Relaxed structures from a DFT study of the aqueous cleavage of the Si-N bond of Si(CH3)(OH)2-NHSiH3 (a cluster model of SiCN) by H3PO4; 3 further explicit waters

They can include metastable forms and fragments. Learned potentials proposed many of the starting structures.

The reactants' complex (1 C, 18 H, 1 N, 9 O, 1 P and 2 Si atoms, singlet), relaxed in B3LYP-D4 in a continuum of water:
32
pbc="F F F"
C 0.711 -3.735 -0.189
Si 0.458 -1.921 -0.152
O 1.852 -1.128 -0.379
O -0.786 -1.482 -1.102
N -0.126 -1.414 1.533
Si -1.778 -1.952 2.101
O -0.432 1.297 1.313
P -1.271 1.902 0.212
O -2.735 2.25 0.756
O -0.711 3.34 -0.175
O -1.469 1.057 -1.021
O 1.605 3.108 -1.458
O 0.397 1.295 -3.041
O 2.229 1.303 0.574
H 1.409 -4.043 0.606
H 1.144 -4.03 -1.158
H -0.238 -4.275 -0.054
H 2.012 -0.185 -0.069
H -1.087 -0.526 -1.092
H 0.588 -1.655 2.236
H -1.878 -3.4 1.84
H -2.746 -1.17 1.314
H -1.84 -1.639 3.541
H 1.335 1.386 0.98
H -2.745 2.69 1.623
H 0.181 3.327 -0.637
H 1.29 2.492 -2.172
H 2.027 3.861 -1.897
H -0.306 1.177 -2.357
H 0.872 0.45 -3.055
H -0.165 -0.35 1.522
H 2.207 1.97 -0.146

The products' complex (1 C, 18 H, 1 N, 9 O, 1 P and 2 Si atoms, singlet), relaxed in B3LYP-D4 in a continuum of water:
32
pbc="F F F"
C 1.637 1.785 -3.211
Si 0.532 0.882 -2.055
O -0.57 0.018 -2.896
O -0.282 1.863 -1.013
N -1.031 -0.18 2.465
Si -1.429 -1.899 2.933
O 1.527 -0.101 1.379
P 1.477 -1.02 0.182
O 2.849 -1.842 0.064
O 0.371 -2.028 0.16
O 1.482 -0.145 -1.146
O -2.479 0.642 0.234
O 1.132 2.547 1.144
O -1.876 -1.658 -1.216
H 1.051 2.458 -3.858
H 2.364 2.394 -2.65
H 2.194 1.085 -3.853
H -1.133 -0.622 -2.39
H 0.23 2.23 -0.238
H -0.04 -0.093 2.121
H -2.094 -2.521 1.778
H -0.16 -2.551 3.301
H -2.341 -1.789 4.09
H 3.648 -1.298 0.164
H -2.306 -2.483 -1.485
H -1.779 1.168 -0.214
H -2.475 -0.204 -0.266
H -1.639 0.169 1.672
H 1.395 1.601 1.288
H 1.956 3.021 0.955
H -1.072 -1.911 -0.684
H -1.14 0.481 3.244

An intermediate (1 C, 18 H, 1 N, 9 O, 1 P and 2 Si atoms, singlet), relaxed in B3LYP-D4 in a continuum of water:
32
pbc="F F F"
C -1.229 -0.371 -1.554
Si -0.935 0.23 0.188
O -0.084 -0.668 1.3
O -1.726 1.616 0.713
N -2.545 -0.909 0.902
Si -2.2 -2.67 1.015
O 2.478 0.273 0.834
P 1.944 1.433 0.043
O 2.742 1.679 -1.288
O 2.096 2.809 0.783
O 0.455 1.247 -0.312
O -0.172 3.645 1.691
O 2.849 -0.436 -2.787
O 2.504 -2.074 -0.642
H -1.281 0.502 -2.223
H -0.362 -0.971 -1.875
H -2.137 -0.972 -1.701
H 0.882 -0.496 1.319
H -2.612 1.539 1.093
H -3.368 -0.726 0.316
H -3.479 -3.397 0.834
H -1.649 -2.944 2.355
H -1.263 -3.047 -0.06
H -0.225 3.623 2.659
H 2.793 0.868 -1.905
H 2.084 -0.47 -3.383
H -0.792 2.939 1.377
H -2.797 -0.565 1.837
H 2.682 -1.137 -2.103
H 1.226 3.169 1.181
H 2.515 -1.293 -0.039
H 1.605 -2.428 -0.567

A reactant or product on its own (1 C, 7 H, 6 O, 1 P and 1 Si atoms, singlet), relaxed in B3LYP-D4 in a continuum of water:
16
pbc="F F F"
C 1.607 -0.22 1.934
Si 0.088 0.028 0.948
O -0.711 -1.343 0.503
O -0.887 1.088 1.717
O 0.496 0.631 -0.564
P -0.021 0.449 -2.03
O 0.888 0.946 -3.072
O -0.312 -1.095 -2.215
O -1.423 1.19 -1.951
H 1.36 -0.668 2.91
H 2.301 -0.892 1.406
H 2.114 0.741 2.113
H -1.173 -1.896 1.151
H -1.75 1.317 1.34
H -0.667 -1.518 -1.398
H -1.91 1.242 -2.793
